Relaxed surfaces of Ca3Al3N5 (P-1)

Miller indices refer to the conventional cell with roughly a = 5.6 Å, b = 6.9 Å, c = 8.3 Å, alpha = 108.3°, beta = 104.5°, gamma = 95.8°. A slab's termination, or an adsorbate's site, needn't be the most stable one. Unless it was free, the lattice is the bulk crystal's, which may come from another functional.

A (21-2) slab (30 Al, 30 Ca and 50 N atoms), relaxed in r2SCAN:
110
Lattice="8.7689 0 0 -1.4905 13.6231 0 0 0 26.3525" pbc="T T F"
Ca 1.904 13.141 7.256
Al 0.881 1.816 7.747
N 8.469 0.438 7.832
Al 7.701 4.404 7.999
Ca 5.802 11.814 7.953
N 0.539 3.514 8.187
N -0.537 6.106 8.215
Ca 3.03 8.09 8.211
Al -0.293 10.042 8.173
Ca 3.634 3.583 8.342
N 6.755 9.617 8.257
N 0.306 11.783 8.308
N 3.408 11.767 8.281
N 6.013 3.872 8.37
N 2.861 5.818 8.425
Ca 5.998 6.644 8.508
N 2.402 1.153 8.577
Al 1.119 5.336 8.737
Ca 6.877 1.641 9.036
N 1.196 9.268 8.954
Al -0.468 13.348 8.99
Al 1.887 11 9.061
Al 5.946 9.528 9.926
Ca -0.096 7.613 9.971
N 4.619 8.156 10.031
Al 3.872 12.114 10.101
Al 5.857 4.055 10.266
N 5.926 0.207 10.529
Ca 0.912 2.721 10.62
Ca 3.445 5.925 10.647
N 5.467 11.219 10.583
N 4.137 3.499 10.698
N 0.868 5.408 10.726
Ca 3.572 0.821 10.798
N 2.212 11.526 10.84
N -1.008 13.327 10.753
N 6.267 5.815 10.875
Ca -0.315 10.965 11.021
N 7.39 3.241 11.082
Al 5.985 12.939 11.225
N 7.121 8.861 11.333
Al 7.91 5.012 11.418
Al 5.788 7.529 11.465
Ca 3.11 9.278 11.535
Ca 6.219 1.707 12.377
Al 3.436 3.519 12.418
Al 1.251 5.983 12.5
N 2.143 2.152 12.578
Al 2.053 11.758 12.701
N 1.81 7.76 12.755
Ca 5.756 10.311 12.995
Ca -0.415 13.608 12.991
N 2.879 5.174 13.089
N 4.957 7.536 13.112
N 5.805 13.148 13.135
N -0.471 5.551 13.218
N 0.377 11.162 13.241
N 2.455 13.525 13.263
Ca 5.749 5.091 13.362
Ca -0.422 8.388 13.357
N 3.524 10.939 13.598
Al 3.281 6.941 13.651
N 4.681 2.923 13.775
Al 3.389 1.557 13.934
Al 4.083 12.716 13.853
Ca 0.606 3.369 13.976
Ca 2.224 9.421 14.817
Al 7.683 0.064 14.934
Al -0.454 11.17 14.887
N 6.982 9.838 15.02
Al 8.117 5.76 15.127
N 8.204 1.835 15.271
Ca 5.649 7.734 15.332
N 3.122 7.173 15.512
N -0.933 12.884 15.477
Ca 3.252 4.254 15.555
N 6.342 5.372 15.6
N 4.466 13.29 15.626
N 2.687 1.577 15.655
Ca 5.913 2.355 15.733
Ca 1.889 12.774 15.706
N 0.898 4.869 15.823
N -0.133 7.48 15.77
Al 0.968 1.021 16.087
Al 1.462 6.585 16.252
N 0.715 10.543 16.321
Al -0.612 9.171 16.426
Ca 5.43 11.086 16.382
Ca -0.052 3.435 17.316
Al 3.447 7.699 17.291
Al 5.802 5.351 17.363
N 4.138 9.431 17.399
Al 4.215 13.363 17.615
N 4.423 3.922 17.775
Ca -0.664 12.054 17.844
N 2.473 12.881 17.928
N 0.811 1.204 17.983
Ca 3.19 1.492 18.011
N 5.028 6.915 18.044
N 1.926 6.931 18.071
N 7.348 9.082 18.095
Ca 2.304 10.608 18.142
N 5.871 12.593 18.137
N 6.286 1.561 18.165
Al 5.627 8.657 18.18
Al 7.892 0.671 18.354
Ca -0.468 6.885 18.399
N 7.124 4.638 18.52
Al 5.943 3.259 18.605
Ca 3.43 5.558 19.097

A (10-1) slab (18 Al, 18 Ca and 30 N atoms), relaxed in r2SCAN with the first 30 atoms held:
66
Lattice="6.9103 0 0 -3.1747 8.174 0 0 0 30.0484" pbc="T T F"
N -0.666 6.043 11.527
N 1.762 1.015 11.748
Al -0.176 7.834 12.019
Ca -0.213 3.775 12.26
Ca 5.973 0.659 12.649
Al 2.762 4.774 12.89
N 3.998 3.419 13.161
N 3.251 6.565 13.382
Ca 2.134 1.891 13.91
N 0.338 7.841 13.857
Ca -1.465 6.089 13.975
N 1.297 4.684 14.102
N -0.309 2.191 14.33
Al 1.632 6.534 14.332
Al 4.898 2.935 14.7
Al 0.287 3.716 15.349
Al 3.553 0.117 15.717
N -1.417 4.46 15.718
N 3.888 1.967 15.946
Ca 6.65 0.562 16.073
Ca 3.051 4.76 16.139
N 1.672 6.984 16.191
N 1.934 0.086 16.667
N 1.187 3.232 16.887
Al 2.423 1.877 17.158
Ca -0.788 5.992 17.399
Ca 5.398 2.876 17.788
Al 2.187 6.991 18.03
N 3.423 5.636 18.3
N 5.851 0.608 18.521
Ca 2.863 6.663 7.692
N 4.454 1.031 7.99
Al 3.48 2.534 8.041
N 3.854 4.352 8.272
Ca -0.725 3.832 8.657
N 0.946 5.64 8.743
Ca -0.438 7.779 8.737
N 1.913 2.484 9
Al 2.199 4.32 9.235
N -2.928 8.038 9.194
Al 5.476 0.729 9.52
Al 0.871 1.451 10.152
N -0.827 2.262 10.484
Al 0.961 6.075 10.598
N 1.276 7.948 10.8
Ca 4.075 6.466 10.933
Ca 3.634 2.535 11.049
N 2.253 4.76 11.081
N 2.933 1.891 18.967
Ca 1.551 4.116 19
Ca 1.11 0.185 19.116
N 0.734 6.877 19.248
Al 4.224 0.576 19.45
N -0.898 4.389 19.565
Al 4.314 5.2 19.896
Al -0.291 5.922 20.529
Al 2.986 2.331 20.814
N -1.972 6.787 20.854
N 3.273 4.167 21.049
N 4.239 1.011 21.306
Ca 2.448 7.046 21.311
Ca -1 2.819 21.391
N 1.331 2.299 21.776
Al 1.706 4.117 22.008
N 0.731 5.62 22.059
Ca -0.853 8.162 22.356
